Relaxed crystal structures

BaBAsO5 (P3221), relaxed in r2SCAN:
{"group": "P3_221", "cell": {"a": 7.323, "c": 7.123}, "sites": [["Ba", "3a", 0.3908, 0, "2/3"], ["B", "3a", 0.9039, 0, "2/3"], ["As", "3b", 0.3954, 0, "1/6"], ["O", "3b", 0.9715, 0, "1/6"], ["O", "6c", 0.1439, 0.3226, 0.9771], ["O", "6c", 0.1507, 0.5847, 0.6848]]}

CaSbBO5 (C2/c), relaxed in r2SCAN:
{"group": "C2/c", "cell": {"a": 6.436, "b": 8.426, "c": 7.009, "beta": 114.5}, "sites": [["Ca", "4e", 0, 0.1516, 0.25], ["Sb", "4b", 0, 0.5, 0], ["B", "4e", 0, 0.1875, 0.75], ["O", "4e", 0, 0.5887, 0.75], ["O", "8f", 0.1752, 0.0766, 0.9059], ["O", "8f", 0.3964, 0.2137, 0.3667]]}

RaBiO2(BO3) (P-62c), relaxed in r2SCAN:
{"group": "P-62c", "cell": {"a": 5.1, "c": 10.506}, "sites": [["Ra", "2a", 0, 0, 0], ["Bi", "2c", "1/3", "2/3", 0.25], ["B", "2d", "2/3", "1/3", 0.25], ["O", "4f", "1/3", "2/3", 0.0637], ["O", "6h", 0.3663, 0.1162, 0.25]]}
